Relaxed point defects in Mg2ZnTe3 (Cc)

Each is one defect in a periodic cell, named by the atoms that it adds and removes. Nearby atoms may have rearranged, and its site needn't be the most stable one. Unless it was free, the lattice is the bulk crystal's, which may come from another functional.

One interstitial H atom (HMg16Te24Zn8, charge +1), loosely relaxed in r2SCAN+rVV10:
49
Lattice="-6.4091 6.7219 7.28 -6.4091 -6.7219 7.28 9.065 6.7219 7.2962" pbc="T T T"
Mg -1.246 -1.123 3.651
Te -2.64 1.13 4.479
Te 1.345 3.242 4.514
Mg -2.422 1.292 7.216
Mg 1.338 3.339 7.289
Mg -6.389 3.357 7.256
Zn -2.555 5.649 7.3
Zn 5.228 5.651 7.339
H -5.084 -1.114 7.817
Te -0.045 5.598 8.122
Te -3.784 3.476 8.172
Te 3.954 3.491 8.17
Te 7.727 5.598 8.18
Te -3.462 -1.129 8.289
Te 0.118 1.042 8.288
Mg -7.693 -3.302 10.949
Mg -3.8 3.401 10.944
Mg 3.922 3.36 10.93
Mg 0.024 5.59 10.88
Zn 3.916 7.852 10.932
Zn -7.704 1.057 10.972
Zn 0.053 1.088 10.951
Zn -3.795 7.793 10.956
Mg -3.789 -1.135 11.117
Te -5.188 1.138 11.783
Te 2.561 1.119 11.789
Te -8.921 3.27 11.771
Te -1.173 3.264 11.804
Te -1.293 7.851 11.795
Te 2.681 9.995 11.8
Te -8.965 -1.04 11.919
Te -5.058 5.684 11.919
Te 2.661 5.684 11.859
Te -1.162 -1.037 11.96
Zn 2.027 5.662 14.357
Mg 2.677 1.103 14.542
Mg -8.833 3.16 14.509
Mg -5.077 1.128 14.563
Mg -1.24 3.296 14.571
Zn -5.039 5.652 14.569
Mg -1.249 7.891 14.566
Te -2.539 5.595 15.421
Te 1.407 3.419 15.46
Te -6.269 3.473 15.451
Te -10.217 1.032 15.571
Te -2.48 1.027 15.563
Te 1.374 7.824 15.584
Mg -6.357 3.396 18.219
Mg -2.493 5.593 18.188

One interstitial H atom (HMg32Te48Zn16, charge -1), relaxed in r2SCAN+rVV10:
97
Lattice="5.0811 0 -14.568 -15.474 0 -0.0162 -7.737 13.4438 -0.0081" pbc="T T T"
Mg -2.639 1.131 -14.57
Mg -6.507 3.294 -14.562
Zn -10.351 5.613 -14.578
Zn -2.638 5.634 -14.574
Mg -2.558 10.118 -14.002
Te -15.267 10.132 -13.87
Te -4.074 12.437 -13.869
Te -11.605 3.451 -13.71
Te -3.877 3.451 -13.694
Te -7.85 5.577 -13.716
Te -0.121 5.561 -13.723
Te -7.738 10.17 -13.718
Te -11.687 12.304 -13.698
Te -7.75 1.003 -13.59
Te -0.041 1.025 -13.582
Te -11.598 7.725 -13.601
Te -3.909 7.71 -13.563
H -2.398 10.404 -12
Mg -16.052 10.159 -11.212
Mg -3.567 11.847 -11.21
Zn 0.053 0.992 -10.902
Zn -7.746 1.121 -10.915
Mg -11.707 3.239 -10.93
Mg -3.87 3.358 -10.917
Mg -7.834 5.609 -10.935
Mg -0.029 5.554 -10.941
Zn -3.96 7.687 -10.901
Zn -11.743 7.84 -10.919
Mg -7.791 10.113 -10.936
Mg -11.73 12.186 -10.907
Te 2.573 0.842 -10.159
Te -13.159 9.926 -10.154
Te -5.238 1.098 -10.071
Te -1.224 3.193 -10.084
Te -9.051 3.268 -10.081
Te -1.446 7.759 -10.063
Te -9.201 7.867 -10.081
Te -5.176 9.885 -10.056
Te -12.885 5.613 -9.987
Te -5.224 5.586 -9.915
Te -9.081 12.369 -9.947
Te -16.7 12.503 -9.854
Mg -12.907 1.03 -7.409
Mg -12.917 9.99 -7.391
Mg -5.166 1.094 -7.295
Mg -9.046 3.297 -7.308
Mg -1.284 3.277 -7.318
Zn -12.906 5.594 -7.332
Zn -5.188 5.605 -7.256
Mg -16.771 7.823 -7.316
Mg -9.044 7.84 -7.305
Mg -5.173 10.009 -7.296
Zn -9.035 12.307 -7.285
Zn -16.746 12.361 -7.229
Te -14.112 3.388 -6.487
Te -2.656 5.545 -6.455
Te -6.42 3.414 -6.406
Te -10.398 5.569 -6.44
Te -10.303 10.146 -6.401
Te -18.008 10.158 -6.443
Te -14.233 12.264 -6.427
Te -6.538 12.259 -6.393
Te -10.317 1.029 -6.308
Te -2.55 1.003 -6.311
Te -14.156 7.714 -6.331
Te -6.442 7.738 -6.279
Zn -10.321 1.072 -3.659
Mg -14.159 3.364 -3.715
Mg -2.554 5.54 -3.685
Mg -10.309 5.569 -3.66
Zn -14.16 7.767 -3.667
Mg -18.051 10.083 -3.67
Mg -14.195 12.277 -3.663
Zn -2.568 1.041 -3.645
Mg -6.447 3.371 -3.635
Zn -6.495 7.856 -3.599
Mg -10.223 10.087 -3.61
Mg -6.483 12.199 -3.596
Te -3.929 7.794 -2.852
Te -7.811 1.102 -2.783
Te -0.046 1.103 -2.832
Te -11.551 3.243 -2.773
Te -3.807 3.224 -2.783
Te -11.66 7.833 -2.798
Te -15.42 9.939 -2.795
Te -15.42 5.642 -2.688
Te -7.702 5.664 -2.665
Te -19.3 12.392 -2.714
Te -11.581 12.365 -2.717
Te -7.679 9.941 -2.516
Mg -15.423 1.169 -0.078
Mg -19.25 7.751 -0.103
Zn -19.239 12.381 -0.059
Zn -11.651 12.371 -0.064
Mg -3.839 3.287 -0.008
Mg -11.572 7.843 -0.021
Mg -15.451 10.019 -0.019
